Relaxed structures: P63/mmc WSe2(0001) on I4/mmm Ba2HfS4(110)

12 cells of WSe2(0001) on 2 of Ba2HfS4(110), with [5-1-40] along [1-1-1]; the film is strained by +0.4% and −3.6% in the plane and +1.2% along its normal. The learned potential PET-MAD placed the film on the substrate, for up to three pairs of terminations. DFT then relaxed up to 6 Å on each side of the interface, with the rest of the substrate held and the rest of the film rigid, and the same atoms of each slab alone.

The interface (28 Ba, 14 Hf, 56 S, 96 Se and 48 W atoms), relaxed in r2SCAN+rVV10:
242
Lattice="3.4805 7.8686 0 -10.4414 7.8686 0 0 0 64" pbc="T T F"
S -5.6 7.871 7.124
S 1.361 7.871 7.124
S -3.268 5.415 8.65
Hf -3.743 7.863 8.586
Hf 3.218 7.863 8.586
S -6.749 13.283 8.65
S 0.206 2.449 8.666
S -3.274 10.317 8.666
Ba -6.842 5.538 8.858
Ba 0.119 5.538 8.858
Ba -6.843 10.194 8.856
Ba 0.118 10.194 8.856
S -8.526 7.867 10.177
S -1.565 7.867 10.177
S -5.032 7.857 10.572
S 1.929 7.857 10.572
S -6.946 5.291 12.144
S 0.015 5.291 12.144
Hf -7.008 7.864 12.078
Hf -0.047 7.864 12.078
S -6.938 10.439 12.136
S 0.023 10.439 12.136
Ba 0.073 2.216 12.154
Ba -3.401 5.645 12.159
Ba -3.407 10.085 12.154
Ba -6.881 13.513 12.159
S -8.701 7.869 13.854
S -5.221 7.869 13.854
S -1.74 7.869 13.854
S 1.74 7.869 13.854
Hf 0 0 15.594
S 0 2.557 15.594
S -3.481 5.312 15.594
Ba -6.961 5.631 15.594
Ba 0 5.631 15.594
Hf -3.48 7.869 15.594
Ba -6.961 10.107 15.594
Ba 0 10.107 15.594
S -3.481 10.425 15.594
S -6.961 13.181 15.594
S -8.701 7.869 17.334
S -5.221 7.869 17.334
S -1.74 7.869 17.334
S 1.74 7.869 17.334
Ba 0 2.238 19.075
S -6.961 5.312 19.075
S 0 5.312 19.075
Ba -3.481 5.631 19.075
Hf -6.961 7.869 19.075
Hf 0 7.869 19.075
Ba -3.481 10.107 19.075
S -6.961 10.425 19.075
S 0 10.425 19.075
Ba -6.961 13.499 19.075
S -8.701 7.869 20.815
S -5.221 7.869 20.815
S -1.74 7.869 20.815
S 1.74 7.869 20.815
Hf 0 0 22.555
S 0 2.557 22.555
S -3.481 5.312 22.555
Ba -6.961 5.631 22.555
Ba 0 5.631 22.555
Hf -3.48 7.869 22.555
Ba -6.961 10.107 22.555
Ba 0 10.107 22.555
S -3.481 10.425 22.555
S -6.961 13.181 22.555
S -8.701 7.869 24.295
S -5.221 7.869 24.295
S -1.74 7.869 24.295
S 1.74 7.869 24.295
Ba 0.064 2.226 25.981
S -6.943 5.31 26.031
S 0.002 5.301 26.023
Ba -3.414 5.659 25.982
Ba -3.398 10.108 25.974
S 0.019 10.448 26.015
S -6.956 10.455 25.994
Ba -6.88 13.526 25.978
Hf -7.003 7.879 26.078
Hf -0.04 7.871 26.078
S -5.012 7.901 27.536
S 1.942 7.86 27.55
S -8.551 7.891 27.944
S -1.587 7.886 27.946
Ba -0.002 5.53 29.331
Ba -6.961 10.281 29.281
Ba 0.03 10.257 29.319
Ba -6.916 5.555 29.353
S 0.194 2.461 29.535
Hf -3.755 7.927 29.544
S -3.231 10.355 29.539
S -3.293 5.475 29.593
Hf 3.198 7.883 29.561
S -6.715 13.325 29.581
S 1.225 7.875 30.846
S -5.732 7.986 30.825
Se 0.192 2.84 33.539
Se 0.47 6.095 33.549
Se -2.13 8.074 33.536
Se -7.638 8.74 33.543
Se -4.732 10.044 33.536
Se -7.344 12.008 33.524
Se -4.431 13.325 33.536
Se -7.04 15.3 33.533
Se -2.414 4.798 33.561
Se -5.008 6.74 33.586
Se 0.763 9.427 33.569
Se -1.827 11.362 33.552
W -0.856 1.295 35.22
W -0.57 4.562 35.245
W -6.079 5.218 35.249
W 2.336 5.883 35.205
W -8.684 7.193 35.224
W -0.277 7.853 35.22
W -5.786 8.502 35.222
W -2.889 9.817 35.225
W -8.402 10.476 35.224
W -5.499 11.783 35.217
W -3.472 3.272 35.259
W -3.168 6.534 35.251
Se 0.201 2.824 36.917
Se -2.406 4.804 36.941
Se 0.498 6.117 36.904
Se -5.026 6.772 36.926
Se -2.116 8.088 36.914
Se -7.633 8.738 36.906
Se 0.782 9.385 36.916
Se -4.739 10.048 36.905
Se -1.845 11.351 36.932
Se -7.346 12.021 36.897
Se -4.455 13.324 36.913
Se -7.056 15.289 36.898
Se -0.855 1.298 40.177
Se -3.465 3.265 40.177
Se -0.565 4.577 40.177
Se -6.075 5.233 40.177
Se 2.336 5.888 40.177
Se -3.175 6.544 40.177
Se -8.686 7.2 40.177
Se -0.275 7.856 40.177
Se -5.786 8.511 40.177
Se -2.885 9.823 40.177
Se -8.396 10.478 40.177
Se -5.495 11.79 40.177
W 0.199 2.84 41.861
W -2.411 4.807 41.861
W 0.489 6.119 41.861
W -5.021 6.774 41.861
W -2.121 8.086 41.861
W -7.632 8.742 41.861
W 0.779 9.397 41.861
W -4.731 10.053 41.861
W -1.831 11.364 41.861
W -7.342 12.02 41.861
W -4.441 13.332 41.861
W -7.052 15.299 41.861
Se -0.855 1.3 43.546
Se -3.465 3.267 43.546
Se -0.565 4.578 43.546
Se -6.076 5.234 43.546
Se 2.335 5.89 43.546
Se -3.175 6.545 43.546
Se -8.686 7.201 43.546
Se -0.275 7.857 43.546
Se -5.786 8.513 43.546
Se -2.885 9.824 43.546
Se -8.396 10.48 43.546
Se -5.496 11.791 43.546
Se 0.209 2.831 46.795
Se -2.402 4.799 46.795
Se 0.499 6.11 46.795
Se -5.012 6.766 46.795
Se -2.112 8.077 46.795
Se -7.622 8.733 46.795
Se 0.789 9.389 46.795
Se -4.722 10.044 46.795
Se -1.822 11.356 46.795
Se -7.332 12.011 46.795
Se -4.432 13.323 46.795
Se -7.042 15.29 46.795
W -0.846 1.29 48.478
W -3.456 3.257 48.478
W -0.556 4.569 48.478
W -6.067 5.224 48.478
W 2.344 5.88 48.478
W -3.166 6.536 48.478
W -8.677 7.192 48.478
W -0.266 7.847 48.478
W -5.777 8.503 48.478
W -2.876 9.815 48.478
W -8.387 10.47 48.478
W -5.487 11.782 48.478
Se 0.21 2.831 50.163
Se -2.4 4.798 50.163
Se 0.5 6.109 50.163
Se -5.011 6.765 50.163
Se -2.11 8.076 50.163
Se -7.621 8.732 50.163
Se 0.79 9.388 50.163
Se -4.721 10.043 50.163
Se -1.82 11.355 50.163
Se -7.331 12.011 50.163
Se -4.431 13.322 50.163
Se -7.041 15.289 50.163
Se -0.844 1.279 53.486
Se -3.455 3.246 53.486
Se -0.554 4.558 53.486
Se -6.065 5.213 53.486
Se 2.346 5.869 53.486
Se -3.165 6.525 53.486
Se -8.675 7.181 53.486
Se -0.264 7.836 53.486
Se -5.775 8.492 53.486
Se -2.874 9.803 53.486
Se -8.385 10.459 53.486
Se -5.485 11.771 53.486
W 0.209 2.823 55.166
W -2.401 4.79 55.166
W 0.499 6.102 55.166
W -5.012 6.757 55.166
W -2.111 8.069 55.166
W -7.622 8.725 55.166
W 0.789 9.38 55.166
W -4.722 10.036 55.166
W -1.821 11.348 55.166
W -7.332 12.003 55.166
W -4.432 13.315 55.166
W -7.042 15.282 55.166
Se -0.843 1.283 56.849
Se -3.453 3.25 56.849
Se -0.553 4.561 56.849
Se -6.064 5.217 56.849
Se 2.347 5.873 56.849
Se -3.163 6.529 56.849
Se -8.674 7.184 56.849
Se -0.263 7.84 56.849
Se -5.774 8.496 56.849
Se -2.873 9.807 56.849
Se -8.384 10.463 56.849
Se -5.484 11.774 56.849

The strained slab of P63/mmc WSe2(0001) alone (96 Se and 48 W atoms), relaxed in r2SCAN+rVV10:
144
Lattice="3.4805 7.8686 0 -10.4414 7.8686 0 0 0 38.4" pbc="T T F"
Se 0.181 2.892 7.535
Se -2.429 4.859 7.534
Se 0.471 6.17 7.534
Se -5.039 6.826 7.534
Se -2.139 8.137 7.535
Se -7.65 8.793 7.535
Se 0.762 9.449 7.534
Se -4.749 10.104 7.534
Se -1.849 11.416 7.534
Se -7.36 12.072 7.534
Se -4.459 13.383 7.534
Se -7.07 15.35 7.534
W -0.872 1.349 9.218
W -3.483 3.317 9.217
W -0.582 4.628 9.217
W -6.093 5.284 9.217
W 2.318 5.94 9.217
W -3.193 6.595 9.217
W -8.703 7.251 9.217
W -0.292 7.907 9.217
W -5.803 8.562 9.217
W -2.903 9.874 9.217
W -8.413 10.53 9.217
W -5.513 11.841 9.217
Se 0.182 2.891 10.902
Se -2.428 4.858 10.902
Se 0.472 6.17 10.902
Se -5.039 6.825 10.902
Se -2.138 8.137 10.902
Se -7.649 8.792 10.902
Se 0.762 9.448 10.902
Se -4.749 10.104 10.902
Se -1.848 11.415 10.902
Se -7.359 12.071 10.902
Se -4.459 13.383 10.902
Se -7.069 15.35 10.902
Se -0.876 1.324 14.211
Se -3.486 3.292 14.211
Se -0.586 4.603 14.211
Se -6.096 5.259 14.211
Se 2.315 5.914 14.211
Se -3.196 6.57 14.211
Se -8.707 7.226 14.211
Se -0.296 7.881 14.211
Se -5.806 8.537 14.211
Se -2.906 9.849 14.211
Se -8.417 10.504 14.211
Se -5.516 11.816 14.211
W 0.178 2.866 15.895
W -2.432 4.833 15.895
W 0.469 6.145 15.895
W -5.042 6.8 15.895
W -2.142 8.112 15.895
W -7.653 8.768 15.895
W 0.759 9.423 15.895
W -4.752 10.079 15.895
W -1.852 11.391 15.895
W -7.363 12.046 15.895
W -4.462 13.358 15.895
W -7.072 15.325 15.895
Se -0.876 1.326 17.58
Se -3.486 3.293 17.58
Se -0.586 4.604 17.58
Se -6.097 5.26 17.58
Se 2.314 5.916 17.58
Se -3.196 6.571 17.58
Se -8.707 7.227 17.58
Se -0.296 7.883 17.58
Se -5.807 8.539 17.58
Se -2.906 9.85 17.58
Se -8.417 10.506 17.58
Se -5.517 11.817 17.58
Se 0.188 2.857 20.829
Se -2.423 4.825 20.829
Se 0.478 6.136 20.829
Se -5.033 6.792 20.829
Se -2.133 8.103 20.829
Se -7.643 8.759 20.829
Se 0.768 9.415 20.829
Se -4.743 10.07 20.829
Se -1.842 11.382 20.829
Se -7.353 12.038 20.829
Se -4.453 13.349 20.829
Se -7.063 15.316 20.829
W -0.867 1.316 22.512
W -3.477 3.283 22.512
W -0.577 4.595 22.512
W -6.088 5.25 22.512
W 2.324 5.906 22.512
W -3.187 6.562 22.512
W -8.698 7.218 22.512
W -0.287 7.873 22.512
W -5.798 8.529 22.512
W -2.897 9.841 22.512
W -8.408 10.496 22.512
W -5.507 11.808 22.512
Se 0.189 2.857 24.197
Se -2.421 4.824 24.197
Se 0.479 6.135 24.197
Se -5.032 6.791 24.197
Se -2.131 8.102 24.197
Se -7.642 8.758 24.197
Se 0.769 9.414 24.197
Se -4.742 10.069 24.197
Se -1.841 11.381 24.197
Se -7.352 12.037 24.197
Se -4.452 13.348 24.197
Se -7.062 15.315 24.197
Se -0.865 1.305 27.52
Se -3.476 3.272 27.52
Se -0.575 4.584 27.52
Se -6.086 5.239 27.52
Se 2.325 5.895 27.52
Se -3.186 6.551 27.52
Se -8.696 7.207 27.52
Se -0.285 7.862 27.52
Se -5.796 8.518 27.52
Se -2.895 9.829 27.52
Se -8.406 10.485 27.52
Se -5.506 11.797 27.52
W 0.188 2.849 29.2
W -2.422 4.816 29.2
W 0.478 6.128 29.2
W -5.032 6.783 29.2
W -2.132 8.095 29.2
W -7.643 8.751 29.2
W 0.768 9.406 29.2
W -4.742 10.062 29.2
W -1.842 11.373 29.2
W -7.353 12.029 29.2
W -4.452 13.341 29.2
W -7.063 15.308 29.2
Se -0.864 1.309 30.883
Se -3.474 3.276 30.883
Se -0.574 4.588 30.883
Se -6.085 5.243 30.883
Se 2.326 5.899 30.883
Se -3.184 6.555 30.883
Se -8.695 7.21 30.883
Se -0.284 7.866 30.883
Se -5.795 8.522 30.883
Se -2.894 9.833 30.883
Se -8.405 10.489 30.883
Se -5.505 11.8 30.883
